Relaxed structures from a DFT study of CHC(C)CH adsorbed on Mo(111)

They can include metastable forms and reference structures, such as a clean host or a free molecule. Learned potentials proposed many of the starting structures, and made any amorphous part.

A slab (C4H2Mo84), relaxed in rev-vdW-DF2 with the first 42 atoms held:
90
Lattice="11.7814 0 0 -5.8907 10.203 0 0 0 25" pbc="T T F"
Mo 9.257 0.486 6
Mo 1.683 1.943 6
Mo 5.891 3.401 6
Mo -1.683 4.859 6
Mo 2.525 6.316 6
Mo 6.732 7.774 6
Mo -0.841 9.231 6
Mo 6.732 0.972 6.909
Mo -0.841 2.429 6.909
Mo 3.366 3.887 6.909
Mo 7.574 5.344 6.909
Mo 0 6.802 6.909
Mo 4.208 8.26 6.909
Mo -3.366 9.717 6.909
Mo 0 0 7.818
Mo 4.208 1.458 7.818
Mo 8.415 2.915 7.818
Mo 0.842 4.373 7.818
Mo 5.049 5.83 7.818
Mo -2.525 7.288 7.818
Mo 1.683 8.745 7.818
Mo 9.257 0.486 8.727
Mo 1.683 1.943 8.727
Mo 5.891 3.401 8.727
Mo -1.683 4.859 8.727
Mo 2.525 6.316 8.727
Mo 6.732 7.774 8.727
Mo -0.841 9.231 8.727
Mo 6.732 0.972 9.636
Mo -0.841 2.429 9.636
Mo 3.366 3.887 9.636
Mo 7.574 5.344 9.636
Mo 0 6.802 9.636
Mo 4.208 8.26 9.636
Mo -3.366 9.717 9.636
Mo 0 0 10.545
Mo 4.208 1.458 10.545
Mo 8.415 2.915 10.545
Mo 0.842 4.373 10.545
Mo 5.049 5.83 10.545
Mo -2.525 7.288 10.545
Mo 1.683 8.745 10.545
Mo 9.257 0.483 11.468
Mo 1.686 1.956 11.462
Mo 5.89 3.4 11.466
Mo -1.685 4.86 11.472
Mo 2.523 6.316 11.456
Mo 6.719 7.77 11.457
Mo -0.836 9.223 11.465
Mo 6.743 0.963 12.397
Mo -0.838 2.432 12.4
Mo 3.375 3.874 12.371
Mo 7.569 5.338 12.406
Mo -0.004 6.792 12.391
Mo 4.212 8.268 12.369
Mo -3.366 9.715 12.375
Mo -0.002 0.01 13.295
Mo 4.214 1.449 13.295
Mo 8.41 2.909 13.31
Mo 0.856 4.381 13.328
Mo 5.033 5.827 13.328
Mo -2.563 7.285 13.285
Mo 1.698 8.73 13.329
Mo 1.679 1.948 14.245
Mo 5.906 3.388 14.247
Mo 2.541 6.307 14.188
Mo 6.725 7.777 14.233
Mo -0.833 9.242 14.237
Mo 9.255 0.493 14.257
Mo -1.703 4.834 14.254
Mo 6.751 0.953 15.044
Mo -0.828 2.446 15.041
Mo 7.542 5.334 15.038
Mo -0.162 6.825 15.037
Mo -3.369 9.716 14.997
Mo 3.407 3.781 15.085
Mo 4.275 8.339 15.082
Mo 0.062 0.071 15.772
Mo 4.232 1.367 15.769
Mo 8.417 2.905 15.762
Mo 0.988 4.392 15.843
Mo 4.847 5.874 15.839
Mo -2.61 7.302 15.765
Mo 1.802 8.661 15.845
C 1.561 6.497 16.097
C 2.804 6.26 16.801
C 3.12 4.834 16.998
C 3.62 7.473 16.998
H 3.434 4.466 17.987
H 4.042 7.702 17.988

A slab (C4H2Mo84), relaxed in rev-vdW-DF2 with the first 42 atoms held:
90
Lattice="11.7814 0 0 -5.8907 10.203 0 0 0 25" pbc="T T F"
Mo 9.257 0.486 6
Mo 1.683 1.943 6
Mo 5.891 3.401 6
Mo -1.683 4.859 6
Mo 2.525 6.316 6
Mo 6.732 7.774 6
Mo -0.841 9.231 6
Mo 6.732 0.972 6.909
Mo -0.841 2.429 6.909
Mo 3.366 3.887 6.909
Mo 7.574 5.344 6.909
Mo 0 6.802 6.909
Mo 4.208 8.26 6.909
Mo -3.366 9.717 6.909
Mo 0 0 7.818
Mo 4.208 1.458 7.818
Mo 8.415 2.915 7.818
Mo 0.842 4.373 7.818
Mo 5.049 5.83 7.818
Mo -2.525 7.288 7.818
Mo 1.683 8.745 7.818
Mo 9.257 0.486 8.727
Mo 1.683 1.943 8.727
Mo 5.891 3.401 8.727
Mo -1.683 4.859 8.727
Mo 2.525 6.316 8.727
Mo 6.732 7.774 8.727
Mo -0.841 9.231 8.727
Mo 6.732 0.972 9.636
Mo -0.841 2.429 9.636
Mo 3.366 3.887 9.636
Mo 7.574 5.344 9.636
Mo 0 6.802 9.636
Mo 4.208 8.26 9.636
Mo -3.366 9.717 9.636
Mo 0 0 10.545
Mo 4.208 1.458 10.545
Mo 8.415 2.915 10.545
Mo 0.842 4.373 10.545
Mo 5.049 5.83 10.545
Mo -2.525 7.288 10.545
Mo 1.683 8.745 10.545
Mo -0.848 9.232 11.441
Mo 9.261 0.492 11.459
Mo 1.694 1.948 11.47
Mo 5.891 3.393 11.471
Mo -1.672 4.861 11.467
Mo 2.525 6.309 11.468
Mo 6.723 7.775 11.456
Mo 6.746 0.957 12.387
Mo -0.835 2.437 12.393
Mo 3.36 3.88 12.413
Mo 7.564 5.338 12.398
Mo 0.012 6.795 12.389
Mo 4.2 8.256 12.384
Mo -3.366 9.704 12.391
Mo 1.679 8.732 13.248
Mo 0.001 0.01 13.287
Mo 4.227 1.433 13.313
Mo 8.413 2.921 13.289
Mo 0.839 4.394 13.309
Mo 5.031 5.821 13.298
Mo -2.529 7.269 13.274
Mo 9.274 0.469 14.243
Mo 6.692 7.768 14.234
Mo -0.818 9.173 14.193
Mo 1.69 1.95 14.288
Mo 5.851 3.397 14.274
Mo -1.71 4.893 14.263
Mo 2.508 6.354 14.298
Mo -0.848 2.445 15.007
Mo 3.343 3.884 15.043
Mo 7.533 5.339 15.02
Mo 4.195 8.267 15.021
Mo -3.411 9.672 15.016
Mo 6.82 1.01 15.053
Mo -0.033 6.765 15.125
Mo -0.007 0.016 15.747
Mo 5.029 5.828 15.748
Mo 4.252 1.309 15.761
Mo 8.448 2.926 15.755
Mo 0.848 4.337 15.771
Mo -2.592 7.303 15.822
Mo 1.726 8.82 15.941
C -0.291 9.832 16.207
C -1.016 7.579 17.144
C -0.139 8.748 17.215
C 1.117 8.809 17.858
H -0.897 6.886 17.999
H 1.435 8.226 18.729
